Relaxed structures from a DFT study of benzotriazole adsorbed on bare θ-TaN(0001), ending in Ta

They can include metastable forms and reference structures, such as a clean host or a free molecule. Learned potentials proposed many of the starting structures, and made any amorphous part.

A slab (C6H5N39Ta48), relaxed in r2SCAN+rVV10 with the first 36 atoms held:
98
Lattice="10.1499 0 0 -5.0749 8.79 0 0 0 30" pbc="T T F"
Ta 0 0 5
Ta 5.075 0 5
Ta 2.537 1.465 5
Ta 7.612 1.465 5
Ta 0 2.93 5
Ta 5.075 2.93 5
Ta -2.537 4.395 5
Ta 2.537 4.395 5
Ta 0 5.86 5
Ta 5.075 5.86 5
Ta -2.537 7.325 5
Ta 2.537 7.325 5
N 3.383 0 6.44
N 8.458 0 6.44
N 0.846 1.465 6.44
N 5.921 1.465 6.44
N -1.692 2.93 6.44
N 3.383 2.93 6.44
N 0.846 4.395 6.44
N 5.921 4.395 6.44
N -1.692 5.86 6.44
N 3.383 5.86 6.44
N -4.229 7.325 6.44
N 0.846 7.325 6.44
Ta 0 0 7.88
Ta 5.075 0 7.88
Ta 2.537 1.465 7.88
Ta 7.612 1.465 7.88
Ta 0 2.93 7.88
Ta 5.075 2.93 7.88
Ta -2.537 4.395 7.88
Ta 2.537 4.395 7.88
Ta 0 5.86 7.88
Ta 5.075 5.86 7.88
Ta -2.537 7.325 7.88
Ta 2.537 7.325 7.88
N 8.455 -0.001 9.324
N 0.842 1.468 9.318
N 5.923 1.465 9.321
N 3.382 2.932 9.323
N 8.454 2.934 9.327
N 0.848 4.395 9.326
N 5.922 4.394 9.328
N -1.693 5.856 9.328
N 3.381 5.857 9.328
N 0.851 7.32 9.322
N 5.919 7.324 9.32
N -1.691 8.786 9.318
Ta 10.145 0.005 10.754
Ta 2.534 1.458 10.754
Ta 7.613 1.468 10.772
Ta -0.005 2.933 10.767
Ta 5.076 2.928 10.766
Ta 2.537 4.394 10.781
Ta 7.609 4.399 10.786
Ta 0.004 5.856 10.773
Ta 5.071 5.858 10.762
Ta -2.538 7.321 10.762
Ta 2.539 7.321 10.775
Ta 0.007 8.783 10.755
N 8.456 0.016 12.191
N 5.932 1.447 12.166
N 0.843 1.483 12.163
N 3.375 2.912 12.176
N 8.445 2.945 12.217
N 0.853 4.391 12.202
N 5.92 4.382 12.214
N -1.689 5.861 12.202
N 3.38 5.858 12.202
N -4.225 7.337 12.178
N 0.848 7.316 12.188
N -1.681 8.778 12.17
Ta 0.023 0.053 13.631
Ta 2.543 1.483 13.611
Ta 5.024 2.779 13.649
Ta -0.011 2.979 13.639
Ta 5.138 5.916 13.613
Ta -2.481 7.366 13.643
Ta -0.005 8.75 13.615
Ta 7.604 1.469 13.662
Ta 2.506 4.325 13.734
Ta 7.591 4.403 13.726
Ta -0.021 5.87 13.654
Ta 2.535 7.33 13.712
N 4.806 4.116 15.232
N 5.937 4.998 15.408
C -4.194 7.506 15.467
C 3.644 8.55 15.556
C 3.916 6.135 15.725
N 3.564 4.721 15.759
C 5.339 6.223 15.794
H -3.125 7.597 15.796
C -5.017 8.713 15.773
C 2.986 7.232 15.872
H 8.168 0.619 15.979
H 0.395 0.615 16.532
H 2.217 7.196 16.635
H 3.37 4.343 16.688

A slab (C6H5N39Ta48), relaxed in r2SCAN+rVV10 with the first 36 atoms held:
98
Lattice="10.1499 0 0 -5.0749 8.79 0 0 0 30" pbc="T T F"
Ta 0 0 5
Ta 5.075 0 5
Ta 2.537 1.465 5
Ta 7.612 1.465 5
Ta 0 2.93 5
Ta 5.075 2.93 5
Ta -2.537 4.395 5
Ta 2.537 4.395 5
Ta 0 5.86 5
Ta 5.075 5.86 5
Ta -2.537 7.325 5
Ta 2.537 7.325 5
N 3.383 0 6.44
N 8.458 0 6.44
N 0.846 1.465 6.44
N 5.921 1.465 6.44
N -1.692 2.93 6.44
N 3.383 2.93 6.44
N 0.846 4.395 6.44
N 5.921 4.395 6.44
N -1.692 5.86 6.44
N 3.383 5.86 6.44
N -4.229 7.325 6.44
N 0.846 7.325 6.44
Ta 0 0 7.88
Ta 5.075 0 7.88
Ta 2.537 1.465 7.88
Ta 7.612 1.465 7.88
Ta 0 2.93 7.88
Ta 5.075 2.93 7.88
Ta -2.537 4.395 7.88
Ta 2.537 4.395 7.88
Ta 0 5.86 7.88
Ta 5.075 5.86 7.88
Ta -2.537 7.325 7.88
Ta 2.537 7.325 7.88
N 8.455 0.005 9.326
N 0.843 1.462 9.321
N 5.923 1.463 9.328
N 3.385 2.927 9.318
N 8.457 2.928 9.328
N 0.843 4.396 9.323
N 5.921 4.395 9.32
N -1.69 5.86 9.327
N 3.381 5.864 9.318
N -4.229 7.326 9.323
N 0.843 7.322 9.325
N -1.692 8.783 9.322
Ta 10.145 0.001 10.772
Ta 2.538 1.454 10.755
Ta 7.609 1.469 10.786
Ta -0.001 2.928 10.766
Ta 5.077 2.926 10.763
Ta -2.535 4.397 10.762
Ta 2.543 4.394 10.754
Ta -0.002 5.861 10.781
Ta 5.07 5.866 10.754
Ta -2.538 7.322 10.774
Ta 2.536 7.331 10.767
Ta 0 8.785 10.772
N 8.448 0.018 12.216
N 0.852 1.447 12.167
N 5.916 1.462 12.201
N -1.682 2.924 12.211
N 3.386 2.914 12.171
N 0.862 4.394 12.177
N 5.907 4.396 12.177
N -1.691 5.862 12.201
N 3.366 5.87 12.164
N 0.843 7.316 12.202
N 5.906 7.336 12.192
N -1.688 8.784 12.188
Ta 2.568 1.448 13.614
Ta 5.011 2.899 13.643
Ta 2.519 4.401 13.613
Ta 7.531 4.367 13.616
Ta 5.017 5.866 13.631
Ta 2.498 7.355 13.639
Ta 5.077 0.023 13.651
Ta 10.142 0.009 13.66
Ta 7.616 1.489 13.727
Ta 0.149 2.899 13.65
Ta 0.075 5.855 13.733
Ta -2.545 7.329 13.713
N -0.895 3.762 15.235
N 7.927 3.223 15.416
C 5.744 4.459 15.476
C 5.994 6.984 15.556
C -2.198 5.544 15.726
H 5.133 3.58 15.805
C 7.165 4.355 15.798
N -0.797 5.141 15.759
C 5.11 5.776 15.774
C -2.686 6.896 15.873
H 5.523 7.891 15.976
H 4.337 5.832 16.529
H -2.271 7.546 16.635
H -0.375 5.123 16.69

A slab (C6H5N39Ta48), relaxed in rev-vdW-DF2 with the first 36 atoms held:
98
Lattice="10.1844 0 0 -5.0922 8.8199 0 0 0 30.102" pbc="T T F"
Ta 0 0 5.017
Ta 5.092 0 5.017
Ta 2.546 1.47 5.017
Ta 7.638 1.47 5.017
Ta 0 2.94 5.017
Ta 5.092 2.94 5.017
Ta -2.546 4.41 5.017
Ta 2.546 4.41 5.017
Ta 0 5.88 5.017
Ta 5.092 5.88 5.017
Ta -2.546 7.35 5.017
Ta 2.546 7.35 5.017
N 3.394 0 6.462
N 8.487 0 6.462
N 0.849 1.47 6.462
N 5.941 1.47 6.462
N -1.698 2.94 6.462
N 3.395 2.94 6.462
N 0.849 4.41 6.462
N 5.941 4.41 6.462
N -1.698 5.88 6.462
N 3.394 5.88 6.462
N -4.243 7.35 6.462
N 0.849 7.35 6.462
Ta 0 0 7.907
Ta 5.092 0 7.907
Ta 2.546 1.47 7.907
Ta 7.638 1.47 7.907
Ta 0 2.94 7.907
Ta 5.092 2.94 7.907
Ta -2.546 4.41 7.907
Ta 2.546 4.41 7.907
Ta 0 5.88 7.907
Ta 5.092 5.88 7.907
Ta -2.546 7.35 7.907
Ta 2.546 7.35 7.907
N 8.485 0 9.355
N 0.845 1.473 9.35
N 5.943 1.47 9.353
N 3.394 2.942 9.354
N 8.483 2.945 9.359
N 0.851 4.411 9.358
N 5.942 4.409 9.358
N -1.698 5.876 9.361
N 3.392 5.878 9.357
N 0.853 7.346 9.354
N 5.939 7.349 9.352
N -1.697 8.816 9.351
Ta -0.004 0.006 10.791
Ta 2.543 1.464 10.79
Ta 7.64 1.474 10.809
Ta -0.006 2.944 10.804
Ta 5.093 2.938 10.8
Ta -2.549 4.414 10.822
Ta 2.544 4.411 10.814
Ta 0.003 5.877 10.811
Ta 5.088 5.878 10.796
Ta -2.547 7.347 10.801
Ta 2.547 7.348 10.809
Ta 0.007 8.814 10.793
N 8.487 0.014 12.232
N 0.847 1.49 12.207
N 5.953 1.454 12.209
N 3.388 2.926 12.213
N 0.858 4.408 12.241
N 5.94 4.394 12.242
N -1.697 5.883 12.245
N 3.388 5.881 12.235
N 0.85 7.344 12.23
N -4.242 7.361 12.221
N -1.687 8.809 12.214
N 8.475 2.957 12.258
Ta 0.025 0.052 13.677
Ta 2.553 1.495 13.653
Ta 7.628 1.474 13.706
Ta 5.05 2.81 13.689
Ta -0.005 2.986 13.681
Ta -0.024 5.89 13.701
Ta 5.141 5.909 13.652
Ta -2.498 7.396 13.689
Ta 2.547 7.352 13.748
Ta -0.005 8.787 13.661
Ta 2.519 4.344 13.769
Ta 7.616 4.423 13.77
N 4.864 4.149 15.293
N 5.989 5.053 15.473
C -4.203 7.58 15.56
C 3.649 8.587 15.621
N 3.601 4.75 15.806
C 3.945 6.17 15.771
C 5.373 6.277 15.844
C -5.056 8.765 15.845
C 2.998 7.261 15.917
H -3.134 7.688 15.898
H 8.167 0.63 16.028
H 0.378 0.701 16.551
H 3.397 4.373 16.745
H 2.221 7.213 16.683

A slab (C6H5N39Ta48), relaxed in vdW-DF2 with the first 36 atoms held:
98
Lattice="10.427 0 0 -5.2135 9.03 0 0 0 30.819" pbc="T T F"
Ta 0 0 5.137
Ta 5.214 0 5.137
Ta 2.606 1.505 5.137
Ta 7.82 1.505 5.137
Ta 0 3.01 5.137
Ta 5.214 3.01 5.137
Ta -2.606 4.515 5.137
Ta 2.606 4.515 5.137
Ta 0 6.02 5.137
Ta 5.213 6.02 5.137
Ta -2.606 7.525 5.137
Ta 2.606 7.525 5.137
N 3.475 0 6.616
N 8.689 0 6.616
N 0.869 1.505 6.616
N 6.083 1.505 6.616
N -1.738 3.01 6.616
N 3.475 3.01 6.616
N 0.869 4.515 6.616
N 6.083 4.515 6.616
N -1.738 6.02 6.616
N 3.475 6.02 6.616
N -4.345 7.525 6.616
N 0.869 7.525 6.616
Ta 0 0 8.095
Ta 5.214 0 8.095
Ta 2.606 1.505 8.095
Ta 7.82 1.505 8.095
Ta 0 3.01 8.095
Ta 5.214 3.01 8.095
Ta -2.606 4.515 8.095
Ta 2.606 4.515 8.095
Ta 0 6.02 8.095
Ta 5.213 6.02 8.095
Ta -2.606 7.525 8.095
Ta 2.606 7.525 8.095
N 0.864 1.505 9.574
N 6.084 1.504 9.572
N -1.741 3.014 9.578
N 3.474 3.012 9.575
N 0.872 4.515 9.578
N 6.083 4.514 9.58
N -1.739 6.017 9.581
N 3.473 6.019 9.581
N 0.874 7.521 9.576
N 6.08 7.526 9.575
N -1.738 9.025 9.571
N 3.475 9.029 9.581
Ta 2.602 1.496 11.046
Ta 0.007 9.023 11.047
Ta 10.42 0.005 11.063
Ta 7.822 1.507 11.065
Ta -0.004 3.012 11.059
Ta 5.213 3.011 11.058
Ta -2.609 4.521 11.077
Ta 2.608 4.517 11.077
Ta 0.005 6.016 11.066
Ta 5.207 6.021 11.054
Ta -2.611 7.52 11.058
Ta 2.61 7.524 11.077
N 8.696 0.011 12.529
N 0.859 1.513 12.497
N 6.089 1.492 12.48
N -1.746 3.03 12.529
N 3.468 2.99 12.496
N 0.885 4.508 12.518
N 6.083 4.51 12.528
N -1.734 6.022 12.523
N 3.475 6.029 12.528
N 0.872 7.52 12.51
N 6.072 7.54 12.516
N -1.73 9.009 12.487
Ta 2.61 1.516 13.973
Ta 7.8 1.528 14.014
Ta 5.168 2.838 14.021
Ta -0.011 3.048 14
Ta -0.02 6.03 14.023
Ta 5.278 6.066 13.966
Ta -2.539 7.575 14.016
Ta 0.001 8.981 13.985
Ta 0.028 0.073 14.078
Ta 2.54 4.418 14.112
Ta -2.616 4.53 14.094
Ta 2.6 7.533 14.112
N 5.016 4.191 15.647
N 6.14 5.135 15.812
C -4.306 7.666 16.076
N 3.718 4.809 16.169
C 4.085 6.23 16.174
C 5.509 6.348 16.227
C 3.807 8.645 16.343
C 3.145 7.33 16.359
H -3.254 7.755 16.389
C 5.25 8.811 16.372
H 8.442 0.447 16.733
H 0.455 0.648 16.859
H 2.299 7.198 17.024
H 3.533 4.422 17.102
